Relaxed structures: I-42m V3S(100) on Fm-3m LaSb(100)

1 cell of V3S(100) on 2 of LaSb(100), with [001] along [011]; the film is strained by +2.3% and −1.4% in the plane and −0.3% along its normal. The learned potential PET-MAD placed the film on the substrate, for up to three pairs of terminations. DFT then relaxed up to 6 Å on each side of the interface, with the rest of the substrate held and the rest of the film rigid, and the same atoms of each slab alone.

The interface (8 La, 12 S, 8 Sb and 36 V atoms), relaxed in r2SCAN+rVV10:
64
Lattice="4.6235 0 0 0 9.2471 0 0 0 38.4" pbc="T T F"
Sb 4.62 0.015 6.718
Sb 4.62 4.638 6.718
La 2.312 2.329 6.879
La 2.312 6.953 6.879
La 0.005 0.013 10.007
Sb 2.307 2.323 10.037
La 0.005 4.637 10.007
Sb 2.307 6.946 10.037
La 2.314 6.942 13.222
Sb 0.001 0.025 13.261
La 2.313 2.318 13.332
Sb 0.003 4.611 13.261
Sb 2.315 6.935 16.389
La 0.1 0.018 16.489
La 4.531 4.604 16.491
Sb 2.315 2.311 16.899
V 1.349 6.115 18.792
V 3.279 7.752 18.792
S 4.594 0.389 19.369
V 2.242 0.868 19.379
V 2.386 3.754 19.379
S 0.034 4.232 19.371
V 3.469 6.064 20.293
V 1.16 7.803 20.292
V 0.001 2.309 20.698
S 2.313 2.31 21.285
V 1.157 5.014 21.322
V 3.47 8.852 21.317
S 0.002 6.936 22.136
V 1.189 0.496 22.231
V 3.438 4.123 22.231
V 2.313 6.935 22.751
V 3.51 1.493 23.213
V 1.115 3.125 23.212
S 2.309 4.992 24.062
V 0 5.579 24.067
V 4.622 8.291 24.068
S 2.312 8.877 24.071
V 1.104 1.472 24.917
V 3.522 3.149 24.915
V 2.31 6.932 25.412
V 3.431 0.436 25.945
V 1.198 4.185 25.939
S 4.621 6.936 26.04
S 2.313 2.312 26.773
V 3.502 5.045 26.849
V 1.122 8.816 26.847
V 0 2.31 27.391
V 1.212 6.034 27.839
V 3.403 7.827 27.84
V 2.35 1.001 28.732
V 2.265 3.615 28.737
S 0.038 0.391 28.754
S 4.58 4.223 28.764
V 3.455 6.163 29.472
V 1.158 7.697 29.467
V 0.001 2.301 30.088
V 1.172 5.179 30.493
V 3.444 8.693 30.485
S 2.314 2.301 30.871
V 1.128 0.11 31.104
V 3.478 4.505 31.101
S 4.612 6.934 31.628
V 2.299 6.947 31.771

The strained slab of I-42m V3S(100) alone (12 S and 36 V atoms), relaxed in r2SCAN+rVV10:
48
Lattice="4.6235 0 0 0 9.2471 0 0 0 26.88" pbc="T T F"
V 1.222 6.093 6.915
V 3.4 7.77 6.91
S 0.004 0.457 7.369
S 4.614 4.161 7.377
V 2.31 0.809 7.707
V 2.308 3.805 7.716
V 3.482 6.108 8.373
V 1.136 7.758 8.371
V 4.622 2.307 8.849
V 1.164 4.993 9.383
V 3.454 8.876 9.377
S 2.311 2.301 9.499
S 4.621 6.937 10.276
V 1.181 0.465 10.403
V 3.437 4.145 10.401
V 2.309 6.934 10.887
V 3.514 1.488 11.381
V 1.104 3.124 11.378
S 2.305 4.989 12.225
V 4.619 5.576 12.229
V 4.618 8.289 12.23
S 2.308 8.874 12.233
V 1.1 1.469 13.079
V 3.518 3.147 13.077
V 2.306 6.929 13.574
V 3.427 0.433 14.108
V 1.194 4.182 14.101
S 4.617 6.933 14.202
S 2.309 2.309 14.935
V 3.498 5.042 15.011
V 1.118 8.813 15.009
V 4.619 2.308 15.553
V 1.208 6.032 16.002
V 3.399 7.824 16.002
S 0.034 0.388 16.917
V 2.346 0.998 16.895
V 2.261 3.612 16.899
S 4.576 4.22 16.926
V 3.451 6.16 17.634
V 1.154 7.694 17.629
V 4.621 2.299 18.251
V 3.44 8.69 18.648
V 1.168 5.177 18.655
S 2.31 2.299 19.034
V 1.124 0.107 19.267
V 3.475 4.502 19.263
S 4.607 6.931 19.79
V 2.295 6.944 19.933

The interface (8 La, 12 S, 8 Sb and 36 V atoms), relaxed in r2SCAN+rVV10:
64
Lattice="4.6235 0 0 0 9.2471 0 0 0 38.4" pbc="T T F"
Sb 4.62 0.015 6.823
Sb 4.62 4.638 6.823
La 2.312 2.329 6.984
La 2.312 6.953 6.984
La 0.005 0.013 10.112
Sb 2.307 2.323 10.142
La 0.005 4.637 10.112
Sb 2.307 6.946 10.142
Sb 4.622 0.007 13.227
La 2.313 2.347 13.393
La 2.311 6.911 13.389
Sb 0.001 4.628 13.523
La 0.006 0 16.305
Sb 2.286 2.228 16.821
Sb 2.338 7.015 16.79
La 0 4.625 16.96
V 2.319 9.229 18.649
S 0.003 9.206 19.075
V 3.467 2.461 19.298
V 1.172 6.812 19.279
S 2.35 4.676 19.649
V 1.14 1.937 19.772
V 3.48 7.226 19.767
V 0.031 4.622 20.356
V 3.421 0.751 20.979
V 1.217 8.486 20.994
S 4.593 2.682 21.687
V 2.286 3.318 21.692
V 2.364 5.93 21.719
S 0.055 6.558 21.709
V 1.224 0.894 22.6
V 3.42 8.35 22.601
V 0.014 4.618 23.013
V 3.512 1.865 23.599
V 1.136 7.381 23.613
S 2.325 4.615 23.687
S 0.012 9.245 24.419
V 1.206 2.747 24.518
V 3.443 6.492 24.517
V 2.325 0.001 25.046
V 3.53 3.785 25.543
V 1.112 5.455 25.544
V 0.009 1.354 26.392
S 2.323 1.94 26.395
S 2.32 7.302 26.386
V 0.01 7.888 26.39
V 1.11 3.804 27.223
V 3.536 5.439 27.218
V 2.325 9.242 27.742
V 3.448 2.792 28.207
V 1.194 6.455 28.204
S 0.014 9.241 28.32
S 2.324 4.628 29.099
V 1.137 1.942 29.172
V 3.509 7.292 29.174
V 0.01 4.62 29.764
V 3.469 0.845 30.175
V 1.177 8.398 30.184
V 2.279 3.122 30.843
V 2.373 6.12 30.85
S 4.604 2.747 31.228
S 0.045 6.487 31.232
V 1.241 0.766 31.671
V 3.407 8.473 31.668

The strained slab of I-42m V3S(100) alone (12 S and 36 V atoms), relaxed in r2SCAN+rVV10:
48
Lattice="4.6235 0 0 0 9.2471 0 0 0 26.88" pbc="T T F"
S 0.506 8.847 6.861
V 2.833 0.157 7.068
V 1.354 6.804 7.67
V 2.958 2.661 7.765
S 2.625 4.938 7.895
V 0.885 1.594 8.23
V 3.519 7.509 8.297
V 0.245 4.572 8.697
V 1.215 8.487 9.303
V 3.342 0.818 9.369
V 2.283 3.312 9.985
S 0.107 6.543 10.045
S 4.605 2.692 10.065
V 2.415 5.932 10.106
V 1.204 0.874 10.98
V 3.432 8.348 10.982
V 0.024 4.62 11.383
V 3.504 1.864 11.955
V 1.133 7.377 11.967
S 2.339 4.614 12.054
S 0.01 0 12.791
V 1.204 2.748 12.89
V 3.441 6.493 12.889
V 2.322 0.002 13.418
V 3.528 3.787 13.915
V 1.11 5.456 13.916
V 0.007 1.355 14.764
S 2.32 1.941 14.767
S 2.318 7.303 14.758
V 0.008 7.89 14.762
V 1.108 3.805 15.595
V 3.534 5.441 15.59
V 2.322 9.243 16.114
V 3.446 2.793 16.579
V 1.192 6.456 16.576
S 0.011 9.242 16.692
V 1.134 1.944 17.544
S 2.322 4.63 17.471
V 3.507 7.293 17.546
V 0.008 4.622 18.136
V 3.467 0.846 18.547
V 1.175 8.399 18.556
V 2.276 3.123 19.215
V 2.37 6.122 19.222
S 4.601 2.748 19.6
S 0.043 6.488 19.604
V 1.238 0.767 20.043
V 3.405 8.474 20.04

The interface (8 La, 12 S, 8 Sb and 36 V atoms), relaxed in r2SCAN+rVV10:
64
Lattice="4.6235 0 0 0 9.2471 0 0 0 38.4" pbc="T T F"
Sb 4.62 0.015 6.562
Sb 4.62 4.638 6.562
La 2.312 2.329 6.723
La 2.312 6.953 6.723
La 0.005 0.013 9.851
Sb 2.307 2.323 9.881
La 0.005 4.637 9.851
Sb 2.307 6.946 9.881
Sb 0.015 0.029 13.04
La 2.326 2.339 13.146
La 2.327 6.918 13.107
Sb 0.013 4.606 13.171
La 0.024 9.191 16.166
Sb 2.345 6.891 16.363
La 0.075 4.606 16.471
Sb 2.343 2.283 16.924
S 3.902 9.155 18.807
V 0.067 2.332 18.875
V 2.551 5.937 18.897
V 1.565 9.025 19.421
V 2.575 3.482 19.573
V 0.14 5.129 19.77
S 1.349 6.998 20.537
V 3.656 7.625 20.626
V 3.783 1.135 20.744
S 1.471 1.736 20.672
V 0.163 3.538 21.467
V 2.607 5.185 21.462
V 1.429 8.97 21.929
V 2.5 2.549 22.529
V 0.291 6.264 22.46
S 3.733 8.941 22.589
S 1.388 4.405 23.32
V 0.188 1.593 23.427
V 2.591 7.109 23.433
V 3.712 4.374 23.944
V 2.499 0.581 24.442
V 0.294 8.158 24.441
S 3.707 2.427 25.284
V 1.398 3.014 25.288
V 1.396 5.727 25.29
S 3.71 6.312 25.293
V 0.297 0.585 26.136
V 2.502 8.155 26.138
V 3.708 4.367 26.634
V 2.542 1.735 27.13
S 1.393 4.147 27.247
V 0.158 7.239 27.202
V 2.465 6.121 27.846
S 3.721 9.235 28.017
V 0.228 2.34 28.264
V 1.401 9.146 28.641
V 0.088 5.121 28.965
V 2.52 3.477 29.169
S 1.264 7.023 29.564
V 3.602 7.629 29.729
V 3.652 1.056 30.189
S 1.341 1.667 30.311
V 2.465 5.326 30.668
V 0.095 3.633 30.808
V 1.435 8.69 31.118
V 4.599 6.231 31.417
V 2.582 3.194 31.688
S 3.752 8.566 31.931

The strained slab of I-42m V3S(100) alone (12 S and 36 V atoms), relaxed in r2SCAN+rVV10:
48
Lattice="4.6235 0 0 0 9.2471 0 0 0 26.88" pbc="T T F"
S 3.879 0.156 6.746
V 2.685 5.578 7.05
V 0.048 2.488 7.22
V 1.559 9.23 7.583
V 0.189 5.093 7.9
V 2.595 3.385 8.019
S 1.438 7.036 8.413
V 3.758 7.655 8.538
V 3.75 1.088 8.946
S 1.381 1.704 9.068
V 2.614 5.219 9.574
V 0.171 3.583 9.702
V 1.497 8.861 10.058
V 0.325 6.355 10.476
S 3.8 8.759 10.692
V 2.534 2.571 10.815
V 0.231 1.496 11.52
S 1.458 4.524 11.472
V 2.629 7.012 11.596
V 3.783 4.348 12.095
V 2.571 0.555 12.593
V 0.365 8.133 12.592
S 3.779 2.402 13.434
V 1.469 2.989 13.439
V 1.468 5.702 13.44
S 3.781 6.287 13.443
V 0.368 0.559 14.287
V 2.573 8.129 14.289
V 3.779 4.342 14.784
V 2.613 1.71 15.28
S 1.464 4.122 15.398
V 0.229 7.213 15.353
V 2.536 6.095 15.997
S 3.792 9.209 16.167
V 0.3 2.315 16.415
V 1.472 9.121 16.791
V 0.159 5.096 17.116
V 2.592 3.451 17.32
S 1.335 6.997 17.715
V 3.673 7.603 17.88
V 3.723 1.03 18.34
S 1.412 1.641 18.462
V 2.536 5.3 18.819
V 0.166 3.608 18.958
V 1.507 8.664 19.269
V 0.047 6.206 19.568
V 2.654 3.168 19.838
S 3.823 8.54 20.082
